Relaxed point defects in NSrF2RbCa (P3m1)

Each is one defect in a periodic cell, named by the atoms that it adds and removes. Nearby atoms may have rearranged, and its site needn't be the most stable one. Unless it was free, the lattice is the bulk crystal's, which may come from another functional.

Rb in place of one N atom (Ca9F18N8Rb10Sr9, charge +3, atomic moments summing to 0.4 μB), loosely relaxed in r2SCAN:
54
Lattice="-11.0607 0 0 -5.5303 -9.5788 0 -5.5303 3.1929 9.4146" pbc="T T T"
N -12.963 -9.551 0.018
N -9.174 -9.556 0.037
N -7.37 -6.457 0.019
N -14.747 -6.435 0.034
N -12.846 -3.157 0.02
N -9.255 -3.168 0.034
N -5.532 -3.191 0.025
N -11.059 -6.383 0.081
Sr -7.357 -4.256 1.418
Sr -3.7 -4.246 1.417
Sr -5.532 -1.078 1.42
Sr -12.896 -7.448 1.548
Sr -9.226 -7.448 1.55
Sr -5.531 -7.317 1.543
Sr -9.1 -1.129 1.544
Sr -1.958 -1.135 1.547
Sr -11.057 -4.268 1.551
F -5.549 -5.322 3.039
F -7.368 -2.118 3.039
F -3.676 -2.144 3.046
F -14.741 -8.513 3.11
F -7.375 -8.508 3.11
F -12.948 -5.295 3.082
F -9.168 -5.293 3.087
F -11.065 -2.139 3.112
F -5.533 1.005 3.088
Rb -11.061 -6.389 4.74
Rb -16.593 -3.196 4.747
Rb -18.404 -6.386 4.907
Rb -14.805 -6.37 4.879
Rb -12.916 -3.179 4.909
Rb -9.174 -3.151 4.884
Rb -14.727 -0.059 4.884
Rb -7.387 -0.028 4.906
Rb -11.06 -0.002 4.952
F -18.261 -4.161 6.642
F -14.926 -4.16 6.639
F -11.004 -4.212 6.608
F -16.587 -1.275 6.634
F -14.724 2.065 6.601
F -7.452 2.141 6.6
F -12.935 -1.099 6.748
F -9.183 -1.087 6.75
F -11.053 2.166 6.749
Rb -11.065 -6.402 8.09
Ca -19.722 -4.977 8.117
Ca -13.491 -5.013 8.117
Ca -16.568 0.387 8.12
Ca -11.058 -2.123 8.209
Ca -12.9 1.059 8.2
Ca -9.223 1.061 8.204
Ca -16.601 -5.318 8.267
Ca -18.431 -2.126 8.269
Ca -14.74 -2.141 8.271

Sr in place of one F atom (Ca9F17N9Rb9Sr10, charge +1), loosely relaxed in r2SCAN:
54
Lattice="-11.0607 0 0 -5.5303 -9.5788 0 -5.5303 3.1929 9.4146" pbc="T T T"
N -3.69 -6.385 0
N -11.06 -6.319 0.04
N -12.839 -3.229 0.04
N -9.282 -3.229 0.038
N -0.003 -0.001 0.001
Sr -12.917 -7.462 1.376
Sr -9.204 -7.462 1.376
Sr -5.531 -7.457 1.435
Sr -7.364 -4.262 1.376
Sr -3.699 -4.257 1.375
Sr -9.216 -1.051 1.376
Sr -1.852 -1.054 1.376
Sr -11.059 -4.262 1.466
Sr -5.53 -1.064 1.509
F -14.675 -8.555 2.974
F -7.452 -8.56 2.976
F -11.064 -8.537 2.993
F -12.878 -5.303 2.966
F -9.245 -5.302 2.972
F -5.531 -5.233 2.972
F -11.064 -2.169 2.972
F -7.354 -2.115 2.993
F -3.708 -2.121 2.996
Rb -11.064 -6.391 4.824
Rb -14.633 -6.321 4.805
Rb -7.491 -6.324 4.8
Rb -16.593 -3.168 4.812
Rb -12.912 -3.193 4.825
Rb -9.212 -3.189 4.824
Rb -11.065 -0.131 4.793
Rb -14.776 -0.015 4.815
Rb -7.351 -0.011 4.812
F -11.061 -4.26 6.63
F -14.788 -4.052 6.669
F -18.401 -4.048 6.669
F -16.593 -1.069 6.682
F -13.106 -1.147 6.669
F -9.011 -1.145 6.668
F -14.921 1.993 6.672
F -7.207 1.99 6.672
Sr -11.059 2.125 8.043
Ca -16.595 -4.776 8.057
Ca -13.379 0.785 8.057
Ca -8.746 0.781 8.06
Ca -20.317 -5.303 8.194
Ca -12.869 -5.303 8.194
Ca -11.062 -2.175 8.187
Ca -18.433 -2.131 8.208
Ca -14.751 -2.132 8.206
Ca -16.593 1.056 8.203
N -18.396 -6.41 9.267
N -14.787 -6.406 9.266
N -11.064 0.039 9.263
N -12.901 -3.193 9.413

Sr in place of one F atom (Ca9F17N9Rb9Sr10, charge +3), loosely relaxed in r2SCAN:
54
Lattice="-11.0607 0 0 -5.5303 -9.5788 0 -5.5303 3.1929 9.4146" pbc="T T T"
N -11.057 -6.307 0.1
N -12.831 -3.236 0.101
N -9.295 -3.239 0.106
Sr -9.191 -7.455 1.392
Sr -5.538 -7.451 1.384
Sr -12.929 -7.448 1.39
Sr -7.355 -4.276 1.389
Sr -3.7 -4.279 1.389
Sr -5.539 -1.071 1.413
Sr -9.224 -1.041 1.39
Sr -1.835 -1.043 1.388
Sr -11.068 -4.262 1.537
F -11.065 -8.545 2.94
F -7.354 -2.114 2.947
F -3.711 -2.118 2.941
F -14.74 -8.514 3.06
F -7.391 -8.526 3.064
F -12.972 -5.36 3.058
F -9.155 -5.349 3.054
F -5.528 -5.311 3.064
F -11.059 -2.064 3.053
Rb -18.491 -6.359 4.834
Rb -14.695 -6.357 4.838
Rb -16.591 -3.116 4.779
Rb -11.06 -0.063 4.828
Rb -14.821 -0.045 4.782
Rb -7.308 -0.038 4.78
Rb -11.06 -6.419 4.852
Rb -12.934 -3.176 4.859
Rb -9.19 -3.176 4.86
F -11.063 -4.262 6.621
F -18.33 -4.139 6.627
F -14.854 -4.138 6.629
F -13.059 -1.033 6.628
F -9.062 -1.034 6.628
F -14.812 1.971 6.631
F -7.31 1.977 6.633
F -16.597 -1.071 6.718
Sr -11.06 2.117 7.821
Ca -16.596 -4.771 8.136
Ca -13.397 0.785 8.141
Ca -8.726 0.783 8.135
Ca -20.312 -5.303 8.158
Ca -12.872 -5.307 8.163
Ca -11.065 -2.171 8.16
Ca -18.407 -2.118 8.231
Ca -14.775 -2.114 8.221
Ca -16.591 1.036 8.223
N -18.337 -6.445 9.139
N -14.848 -6.447 9.145
N -11.058 0.112 9.147
N -12.918 -3.187 9.391
N -9.213 -3.191 9.39
N -5.53 3.181 9.397

Sr in place of one F atom (Ca9F17N9Rb9Sr10, charge -1, atomic moments summing to 1.1 μB), loosely relaxed in r2SCAN:
54
Lattice="-11.0607 0 0 -5.5303 -9.5788 0 -5.5303 3.1929 9.4146" pbc="T T T"
N -14.746 -6.406 0.104
N -11.031 0.016 0.123
N -7.39 0.006 0.09
Sr -9.214 -7.476 1.312
Sr -12.708 -7.344 1.325
Sr -5.722 -7.322 1.321
Sr -11.078 -4.239 1.314
Sr -7.354 -4.248 1.308
Sr -9.201 -1.29 1.322
Sr -3.681 -4.23 1.381
Sr -5.5 -1.068 1.379
Sr -1.855 -1.074 1.39
F -9.201 -5.317 2.915
F -12.847 -5.089 2.975
F -5.587 -5.104 2.971
F -11.247 -2.297 2.987
F -7.217 -2.28 2.964
F -5.296 1 2.972
F -2.073 0.997 2.984
Sr -14.768 -8.527 3.064
F -3.685 -2.134 3.075
Rb -18.432 -6.395 4.74
Rb -11.059 -6.391 4.728
Rb -9.226 -3.183 4.731
Rb -16.593 -3.19 4.878
Rb -12.916 -3.196 4.908
Rb -14.752 -0.021 4.899
Rb -14.755 -6.147 5.096
Rb -11.268 -0.105 5.101
Rb -7.174 -0.128 5.1
F -18.438 -4.251 6.633
F -11.043 -4.272 6.647
F -14.753 2.123 6.642
F -14.771 -4.102 6.738
F -16.457 -1.165 6.737
F -13.027 -1.146 6.743
F -11.311 2.273 6.747
F -9.226 -1.365 6.751
F -7.108 2.28 6.751
Ca -12.897 1.093 8.148
Ca -9.216 1.062 8.12
Ca -16.616 -5.334 8.165
Ca -12.877 -5.339 8.167
Ca -18.46 -2.144 8.16
Ca -14.752 -2.131 8.151
Ca -11.036 -2.133 8.157
Ca -16.592 1.093 8.165
Ca -20.278 -5.314 8.308
N -14.74 -6.392 9.297
N -16.578 -3.183 9.35
N -12.915 -3.187 9.334
N -14.744 -0.01 9.338
N -11.056 0.006 9.307
N -7.377 0.004 9.301

Sr in place of one F atom (Ca9F17N9Rb9Sr10, charge +2, atomic moments summing to 0.5 μB), loosely relaxed in r2SCAN:
54
Lattice="-11.0607 0 0 -5.5303 -9.5788 0 -5.5303 3.1929 9.4146" pbc="T T T"
N -11.062 -6.314 0.061
N -12.84 -3.235 0.059
N -9.285 -3.232 0.059
Sr -12.927 -7.462 1.379
Sr -9.201 -7.463 1.378
Sr -5.526 -7.449 1.408
Sr -7.356 -4.266 1.375
Sr -3.706 -4.27 1.38
Sr -9.215 -1.045 1.375
Sr -1.848 -1.049 1.374
Sr -11.062 -4.26 1.482
Sr -5.534 -1.067 1.474
F -14.708 -8.538 3.016
F -11.065 -8.543 2.978
F -7.419 -8.543 3.014
F -12.91 -5.324 3.002
F -9.215 -5.321 3.005
F -5.531 -5.272 3.018
F -11.062 -2.129 3.003
F -7.352 -2.115 2.979
F -3.711 -2.118 2.979
Rb -11.062 -6.402 4.834
Rb -14.648 -6.329 4.808
Rb -7.476 -6.334 4.807
Rb -12.918 -3.187 4.837
Rb -9.207 -3.187 4.838
Rb -16.593 -3.15 4.794
Rb -11.064 -0.116 4.803
Rb -14.787 -0.023 4.795
Rb -7.339 -0.023 4.793
F -11.064 -4.263 6.624
F -18.365 -4.091 6.65
F -14.822 -4.088 6.652
F -16.592 -1.067 6.68
F -13.087 -1.094 6.654
F -9.033 -1.093 6.652
F -14.868 1.984 6.656
F -7.257 1.977 6.652
Sr -11.061 2.126 7.992
Ca -16.594 -4.772 8.093
Ca -13.381 0.787 8.096
Ca -8.74 0.784 8.094
Ca -20.313 -5.304 8.18
Ca -12.871 -5.305 8.181
Ca -11.064 -2.171 8.177
Ca -18.424 -2.127 8.212
Ca -14.76 -2.128 8.215
Ca -16.595 1.05 8.214
N -18.384 -6.415 9.233
N -14.799 -6.415 9.234
N -11.06 0.057 9.234
N -11.062 -6.387 9.405
N -12.905 -3.194 9.403
N -9.216 -3.19 9.398

Sr in place of one N atom (Ca9F18N8Rb9Sr10, charge +3), loosely relaxed in r2SCAN:
54
Lattice="-11.0607 0 0 -5.5303 -9.5788 0 -5.5303 3.1929 9.4146" pbc="T T T"
N -7.427 -6.456 0.049
N -9.303 -3.205 0.047
N -5.597 -3.229 0.045
N -1.88 -3.152 0.056
N -3.664 -0.056 0.055
Sr -3.766 -4.271 1.439
Sr -5.578 -1.123 1.441
Sr -9.296 -7.485 1.464
Sr -5.613 -7.35 1.517
Sr -11.128 -4.311 1.465
Sr -7.445 -4.301 1.473
Sr -9.167 -1.188 1.517
Sr -1.932 -1.117 1.5
Sr -12.982 -7.502 1.725
F -3.723 -2.152 3.014
F -11.124 -2.148 3.046
F -1.89 1.018 3.044
F -12.986 -5.359 3.078
F -9.303 -5.376 3.076
F -5.56 -5.358 3.086
F -7.418 -2.142 3.086
F -9.283 1.025 3.098
F -5.601 1.004 3.081
Rb -16.552 -3.173 4.837
Rb -18.5 -6.527 4.88
Rb -14.788 -6.427 4.898
Rb -11.142 -6.44 4.857
Rb -12.998 -3.202 4.866
Rb -9.375 -3.185 4.875
Rb -14.797 -0.083 4.869
Rb -11.131 -0.042 4.912
Rb -7.43 -0.028 4.896
F -7.398 -4.267 6.243
F -14.784 -4.373 6.723
F -11.317 -4.339 6.666
F -12.973 -1.113 6.729
F -16.706 -1.045 6.727
F -9.237 -0.989 6.717
F -14.939 1.944 6.668
F -10.992 2.072 6.717
F -7.408 2.091 6.712
Ca -16.276 -5.644 8.145
Sr -9.723 -5.617 8.099
Ca -7.501 -1.7 8.146
Ca -13.104 -5.254 8.18
Ca -11.172 -2.129 8.228
Ca -16.638 0.855 8.179
Ca -12.966 0.968 8.226
Ca -9.262 1.035 8.233
Ca -14.826 -2.173 8.252
Ca -18.466 -4.277 8.43
N -18.519 -6.37 9.371
N -16.709 -3.266 9.399
N -9.243 -3.276 9.367

Sr in place of one N atom (Ca9F18N8Rb9Sr10, charge +5), loosely relaxed in r2SCAN:
54
Lattice="-11.0607 0 0 -5.5303 -9.5788 0 -5.5303 3.1929 9.4146" pbc="T T T"
N -9.126 -9.57 0.001
N -5.533 -3.204 0.032
N -11.063 -6.395 0.057
Sr -7.37 -4.262 1.41
Sr -3.694 -4.264 1.413
Sr -5.533 -1.078 1.423
Sr -12.911 -7.461 1.525
Sr -9.212 -7.463 1.524
Sr -11.062 -4.25 1.52
Sr -5.532 -7.237 1.604
Sr -9.031 -1.178 1.593
Sr -2.028 -1.173 1.592
F -12.988 -5.28 3.03
F -9.134 -5.276 3.03
F -5.533 -5.324 3.036
F -7.383 -2.131 3.032
F -3.677 -2.124 3.031
F -11.059 -2.028 3.018
F -12.818 1.014 3.025
F -9.316 1.004 3.022
F -5.536 0.965 3.04
Rb -11.059 -6.38 4.608
Rb -5.525 -3.177 4.694
Rb -18.426 -6.405 4.901
Rb -14.75 -6.411 4.901
Rb -12.89 -3.182 4.899
Rb -9.228 -3.178 4.897
Rb -14.728 0.017 4.909
Rb -7.398 0.015 4.906
Rb -11.065 -0.009 4.981
F -18.205 -4.134 6.583
F -14.97 -4.143 6.589
F -16.597 -1.287 6.607
F -11.046 -4.53 6.709
F -12.608 -7.254 6.769
F -9.484 -7.247 6.751
F -12.947 -1.096 6.76
F -9.178 -1.088 6.761
F -11.054 2.164 6.761
Ca -19.624 -4.971 8.019
Ca -13.546 -4.989 8.025
Ca -16.603 0.393 8.028
Sr -11.036 -6.297 8.248
Ca -16.589 -5.319 8.226
Ca -18.418 -2.132 8.222
Ca -14.77 -2.137 8.22
Ca -11.063 -2.123 8.205
Ca -12.884 1.044 8.212
Ca -9.246 1.04 8.212
N -18.535 -6.375 9.411
N -20.322 -3.319 9.402
N -12.864 -3.321 9.4
N -18.371 0.07 9.411
N -14.822 0.077 9.401

Sr in place of one N atom (Ca9F18N8Rb9Sr10, charge +4, atomic moments summing to 0.3 μB), loosely relaxed in r2SCAN:
54
Lattice="-11.0607 0 0 -5.5303 -9.5788 0 -5.5303 3.1929 9.4146" pbc="T T T"
N -7.406 -6.478 0.043
N -9.311 -3.176 0.042
N -1.858 -3.124 0.046
N -3.632 -0.051 0.044
N -5.588 -3.227 0.051
Sr -3.761 -4.272 1.446
Sr -5.578 -1.122 1.446
Sr -9.289 -7.483 1.467
Sr -5.608 -7.315 1.546
Sr -11.123 -4.305 1.468
Sr -7.441 -4.298 1.466
Sr -9.137 -1.203 1.548
Sr -1.965 -1.136 1.534
Sr -12.982 -7.499 1.751
F -3.733 -2.156 3.015
F -11.118 -2.094 3.011
F -1.842 0.993 3.008
F -9.278 -5.36 3.058
F -5.552 -5.37 3.078
F -12.994 -5.349 3.074
F -7.421 -2.128 3.078
F -9.327 0.998 3.06
F -5.599 0.992 3.075
Rb -11.116 -6.423 4.821
Rb -18.503 -6.561 4.859
Rb -14.77 -6.448 4.903
Rb -16.614 -3.21 4.858
Rb -12.998 -3.196 4.866
Rb -9.399 -3.172 4.861
Rb -14.794 -0.084 4.868
Rb -11.133 -0.044 4.937
Rb -7.437 0.001 4.903
F -7.525 -4.351 6.279
F -14.81 -4.368 6.715
F -11.318 -4.37 6.671
F -16.712 -1.068 6.718
F -12.98 -1.115 6.747
F -9.232 -0.99 6.726
F -14.965 1.961 6.672
F -10.998 2.076 6.726
F -7.308 2.152 6.769
Sr -9.696 -5.601 8.088
Ca -13.14 -5.219 8.124
Ca -16.622 0.806 8.124
Ca -16.279 -5.656 8.154
Ca -14.822 -2.172 8.25
Ca -11.165 -2.124 8.224
Ca -7.509 -1.694 8.156
Ca -12.953 0.971 8.224
Ca -9.257 1.038 8.231
Ca -18.443 -4.263 8.461
N -18.543 -6.364 9.378
N -16.694 -3.255 9.409
N -9.251 -3.3 9.374

Ca in place of one F atom (Ca10F17N9Rb9Sr9, charge +1), loosely relaxed in r2SCAN:
54
Lattice="-11.0607 0 0 -5.5303 -9.5788 0 -5.5303 3.1929 9.4146" pbc="T T T"
N -11.062 -6.334 0.018
N -12.855 -3.223 0.015
N -9.262 -3.224 0.017
Sr -12.909 -7.454 1.373
Sr -9.211 -7.453 1.367
Sr -5.531 -7.442 1.41
Sr -11.06 -4.261 1.434
Sr -7.363 -4.265 1.369
Sr -3.695 -4.265 1.368
Sr -9.215 -1.061 1.364
Sr -1.847 -1.064 1.366
Sr -5.535 -1.062 1.551
F -7.445 -8.554 2.968
F -14.685 -8.55 2.965
F -11.061 -8.532 3.003
F -12.882 -5.308 2.967
F -9.239 -5.306 2.971
F -5.53 -5.239 2.979
F -11.059 -2.157 2.97
F -7.358 -2.119 3.003
F -3.707 -2.123 3.002
Rb -11.062 -6.385 4.82
Rb -14.641 -6.326 4.823
Rb -7.479 -6.329 4.822
Rb -16.593 -3.173 4.821
Rb -12.904 -3.193 4.82
Rb -9.218 -3.194 4.821
Rb -11.065 -0.119 4.82
Rb -14.762 -0.008 4.822
Rb -7.365 -0.004 4.816
F -11.062 -4.259 6.625
F -18.408 -4.064 6.668
F -14.78 -4.063 6.669
F -16.593 -1.064 6.667
F -13.086 -1.143 6.676
F -9.029 -1.146 6.67
F -14.906 2.011 6.673
F -7.213 2.001 6.677
Ca -16.595 -4.839 8.053
Ca -13.317 0.827 8.057
Ca -8.804 0.814 8.055
Ca -20.304 -5.313 8.175
Ca -12.881 -5.311 8.181
Ca -11.057 -2.163 8.177
Ca -18.428 -2.132 8.196
Ca -14.757 -2.132 8.196
Ca -16.589 1.057 8.201
Ca -11.06 2.129 8.205
N -18.363 -6.423 9.264
N -14.82 -6.425 9.264
N -11.061 0.081 9.262
N -11.061 -6.377 9.412
N -12.901 -3.193 9.401
N -9.216 -3.198 9.403

Ca in place of one F atom (Ca10F17N9Rb9Sr9, charge +3), loosely relaxed in r2SCAN:
54
Lattice="-11.0607 0 0 -5.5303 -9.5788 0 -5.5303 3.1929 9.4146" pbc="T T T"
N -11.064 -6.307 0.072
N -12.839 -3.239 0.07
N -9.28 -3.237 0.073
Sr -12.927 -7.453 1.382
Sr -9.2 -7.451 1.379
Sr -5.529 -7.442 1.382
Sr -7.354 -4.277 1.383
Sr -3.705 -4.275 1.381
Sr -1.836 -1.05 1.378
Sr -9.23 -1.042 1.375
Sr -11.061 -4.253 1.503
Sr -5.532 -1.065 1.498
F -11.065 -8.539 2.956
F -7.393 -8.527 3.048
F -12.969 -5.356 3.037
F -9.157 -5.351 3.04
F -11.058 -2.06 3.041
F -7.356 -2.114 2.955
F -3.708 -2.119 2.958
F -14.734 -8.52 3.053
F -5.527 -5.307 3.06
Rb -18.485 -6.364 4.839
Rb -14.696 -6.363 4.84
Rb -11.062 -6.407 4.839
Rb -12.925 -3.182 4.845
Rb -9.196 -3.182 4.846
Rb -16.592 -3.125 4.788
Rb -11.062 -0.053 4.835
Rb -14.807 -0.037 4.789
Rb -7.316 -0.035 4.787
F -11.061 -4.261 6.621
F -18.339 -4.142 6.624
F -14.844 -4.142 6.626
F -13.049 -1.042 6.629
F -9.069 -1.041 6.625
F -14.818 1.985 6.626
F -7.303 1.982 6.631
F -16.592 -1.066 6.696
Ca -12.878 -5.303 8.147
Ca -16.596 -4.801 8.123
Ca -13.366 0.81 8.118
Ca -8.753 0.798 8.119
Ca -11.056 2.12 8.115
Ca -20.307 -5.306 8.152
Ca -11.062 -2.165 8.155
Ca -18.414 -2.122 8.198
Ca -14.772 -2.121 8.198
Ca -16.588 1.045 8.207
N -18.331 -6.447 9.162
N -14.846 -6.448 9.164
N -11.06 0.116 9.171
N -11.066 -6.388 9.388
N -12.914 -3.19 9.384
N -9.207 -3.19 9.382

Ca in place of one F atom (Ca10F17N9Rb9Sr9, charge +2, atomic moments summing to 0.4 μB), loosely relaxed in r2SCAN:
54
Lattice="-11.0607 0 0 -5.5303 -9.5788 0 -5.5303 3.1929 9.4146" pbc="T T T"
N -11.063 -6.324 0.035
N -12.848 -3.228 0.035
N -9.274 -3.227 0.034
Sr -12.922 -7.46 1.37
Sr -9.203 -7.457 1.366
Sr -5.527 -7.445 1.396
Sr -7.359 -4.268 1.367
Sr -3.702 -4.267 1.366
Sr -1.846 -1.054 1.365
Sr -9.216 -1.048 1.362
Sr -11.061 -4.259 1.463
Sr -5.532 -1.067 1.521
F -14.714 -8.534 3.019
F -11.063 -8.541 2.988
F -7.413 -8.541 3.016
F -12.924 -5.333 3.005
F -9.203 -5.328 3.01
F -5.527 -5.277 3.023
F -11.058 -2.109 3.007
F -7.353 -2.115 2.987
F -3.709 -2.118 2.989
Rb -11.064 -6.397 4.829
Rb -18.502 -6.35 4.828
Rb -14.678 -6.347 4.833
Rb -16.593 -3.157 4.805
Rb -12.91 -3.189 4.828
Rb -9.21 -3.188 4.831
Rb -11.064 -0.077 4.83
Rb -14.776 -0.017 4.807
Rb -7.346 -0.017 4.804
F -11.062 -4.261 6.619
F -18.375 -4.107 6.644
F -14.809 -4.102 6.642
F -13.064 -1.096 6.648
F -9.054 -1.093 6.644
F -14.854 2.005 6.647
F -7.268 1.996 6.647
F -16.59 -1.064 6.668
Ca -16.591 -4.827 8.082
Ca -13.331 0.816 8.086
Ca -8.791 0.812 8.086
Ca -20.307 -5.309 8.169
Ca -12.879 -5.307 8.167
Ca -11.06 -2.164 8.167
Ca -18.428 -2.126 8.195
Ca -14.756 -2.129 8.198
Ca -16.593 1.056 8.198
Ca -11.058 2.128 8.189
N -18.357 -6.429 9.229
N -14.822 -6.428 9.232
N -11.062 0.087 9.231
N -11.064 -6.382 9.399
N -12.903 -3.194 9.394
N -9.215 -3.193 9.392

Ca in place of one N atom (Ca10F18N8Rb9Sr9, charge +3), loosely relaxed in r2SCAN:
54
Lattice="-11.0607 0 0 -5.5303 -9.5788 0 -5.5303 3.1929 9.4146" pbc="T T T"
N -7.432 -6.456 0.045
N -9.307 -3.211 0.042
N -5.592 -3.227 0.045
N -1.877 -3.152 0.053
N -3.664 -0.052 0.054
Sr -3.754 -4.279 1.426
Sr -5.581 -1.112 1.427
Sr -9.3 -7.479 1.457
Sr -5.618 -7.358 1.518
Sr -11.127 -4.316 1.457
Sr -7.441 -4.298 1.465
Sr -9.18 -1.19 1.514
Sr -1.938 -1.122 1.51
Sr -12.992 -7.504 1.703
F -3.696 -2.133 3.033
F -1.892 1.021 3.048
F -12.996 -5.365 3.069
F -9.324 -5.386 3.071
F -5.568 -5.352 3.077
F -11.12 -2.154 3.051
F -7.417 -2.145 3.077
F -9.294 1.019 3.087
F -5.61 1.006 3.071
Rb -16.52 -3.154 4.823
Rb -18.526 -6.512 4.886
Rb -14.812 -6.434 4.883
Rb -11.166 -6.445 4.874
Rb -12.947 -3.234 4.892
Rb -9.367 -3.215 4.884
Rb -14.802 -0.02 4.895
Rb -11.128 -0.041 4.922
Rb -7.444 -0.037 4.882
F -7.352 -4.251 6.217
F -14.75 -4.381 6.714
F -11.212 -4.441 6.748
F -12.992 -1.122 6.712
F -16.695 -1.009 6.716
F -9.228 -1.015 6.718
F -14.99 2.091 6.747
F -11.018 2.091 6.72
F -7.463 2.069 6.706
Ca -16.255 -5.602 8.134
Ca -7.453 -1.702 8.133
Ca -9.723 -5.614 8.21
Ca -13.071 -5.267 8.184
Ca -14.801 -2.161 8.242
Ca -11.153 -2.15 8.232
Ca -16.629 0.891 8.183
Ca -12.969 0.992 8.231
Ca -9.257 1.038 8.22
Ca -18.509 -4.299 8.393
N -18.581 -6.372 9.356
N -16.733 -3.281 9.359
N -9.275 -3.325 9.353

Ca in place of one N atom (Ca10F18N8Rb9Sr9, charge +5), loosely relaxed in r2SCAN:
54
Lattice="-11.0607 0 0 -5.5303 -9.5788 0 -5.5303 3.1929 9.4146" pbc="T T T"
N -12.969 -9.574 0.006
N -9.161 -9.573 0.012
N -12.856 -3.149 0.002
N -11.063 -6.399 0.057
N -5.536 -3.216 0.053
Sr -7.38 -4.269 1.433
Sr -3.685 -4.27 1.434
Sr -5.532 -1.076 1.445
Sr -12.906 -7.458 1.527
Sr -9.217 -7.457 1.529
Sr -11.062 -4.259 1.525
Sr -9.072 -1.153 1.546
Sr -1.989 -1.152 1.544
Sr -5.532 -7.291 1.559
F -5.532 -5.357 3.012
F -12.991 -5.281 3.036
F -9.132 -5.277 3.033
F -7.408 -2.115 3.011
F -3.65 -2.108 3.013
F -11.059 -2.048 3.01
F -12.836 1.018 3.02
F -9.297 1.011 3.02
F -5.537 0.962 3.045
Rb -11.057 -6.379 4.555
Rb -5.526 -3.177 4.704
Rb -18.415 -6.406 4.895
Rb -14.762 -6.41 4.899
Rb -12.897 -3.172 4.896
Rb -9.219 -3.171 4.891
Rb -14.723 0.011 4.911
Rb -7.402 0.007 4.909
Rb -11.066 -0.014 4.958
F -18.225 -4.151 6.603
F -14.951 -4.156 6.609
F -16.594 -1.254 6.63
F -11.041 -4.534 6.691
F -12.577 -7.218 6.773
F -9.506 -7.209 6.753
F -12.934 -1.084 6.766
F -9.193 -1.081 6.767
F -11.056 2.14 6.766
Ca -11.034 -6.27 7.974
Ca -19.627 -4.985 8.063
Ca -13.544 -5.003 8.067
Ca -16.604 0.418 8.073
Ca -16.59 -5.334 8.233
Ca -18.423 -2.131 8.227
Ca -14.769 -2.135 8.223
Ca -11.063 -2.109 8.201
Ca -12.862 1.029 8.22
Ca -9.272 1.024 8.226
N -20.312 -3.295 9.404
N -12.875 -3.298 9.401
N -14.807 0.052 9.407

Ca in place of one N atom (Ca10F18N8Rb9Sr9, charge +4, atomic moments summing to 0.3 μB), loosely relaxed in r2SCAN:
54
Lattice="-11.0607 0 0 -5.5303 -9.5788 0 -5.5303 3.1929 9.4146" pbc="T T T"
N -7.416 -6.476 0.039
N -9.315 -3.186 0.036
N -1.857 -3.126 0.046
N -3.635 -0.048 0.046
N -5.586 -3.227 0.05
Sr -3.756 -4.279 1.431
Sr -5.582 -1.114 1.431
Sr -9.298 -7.479 1.46
Sr -5.622 -7.32 1.55
Sr -11.124 -4.314 1.46
Sr -7.438 -4.296 1.462
Sr -9.148 -1.211 1.549
Sr -1.969 -1.138 1.544
Sr -12.997 -7.506 1.724
F -11.116 -2.104 3.019
F -3.701 -2.137 3.026
F -9.341 0.991 3.049
F -1.852 1.002 3.019
F -13.009 -5.354 3.062
F -9.3 -5.372 3.055
F -5.561 -5.365 3.069
F -7.42 -2.134 3.069
F -5.61 0.987 3.063
Rb -11.151 -6.438 4.837
Rb -16.553 -3.174 4.829
Rb -18.53 -6.538 4.879
Rb -14.798 -6.452 4.887
Rb -12.945 -3.229 4.893
Rb -9.391 -3.203 4.879
Rb -14.798 -0.021 4.895
Rb -11.135 -0.045 4.945
Rb -7.454 -0.013 4.887
F -7.423 -4.292 6.231
F -14.767 -4.378 6.708
F -12.998 -1.125 6.733
F -16.702 -1.024 6.708
F -9.228 -1.011 6.73
F -11.017 2.087 6.731
F -11.21 -4.496 6.768
F -15.029 2.118 6.764
F -7.387 2.113 6.755
Ca -16.257 -5.618 8.136
Ca -13.107 -5.235 8.132
Ca -7.464 -1.692 8.138
Ca -16.617 0.844 8.131
Ca -9.676 -5.59 8.202
Ca -14.806 -2.164 8.239
Ca -11.149 -2.145 8.229
Ca -12.96 0.994 8.23
Ca -9.251 1.042 8.22
Ca -18.475 -4.28 8.41
N -18.609 -6.363 9.355
N -9.283 -3.355 9.354
N -16.72 -3.269 9.373
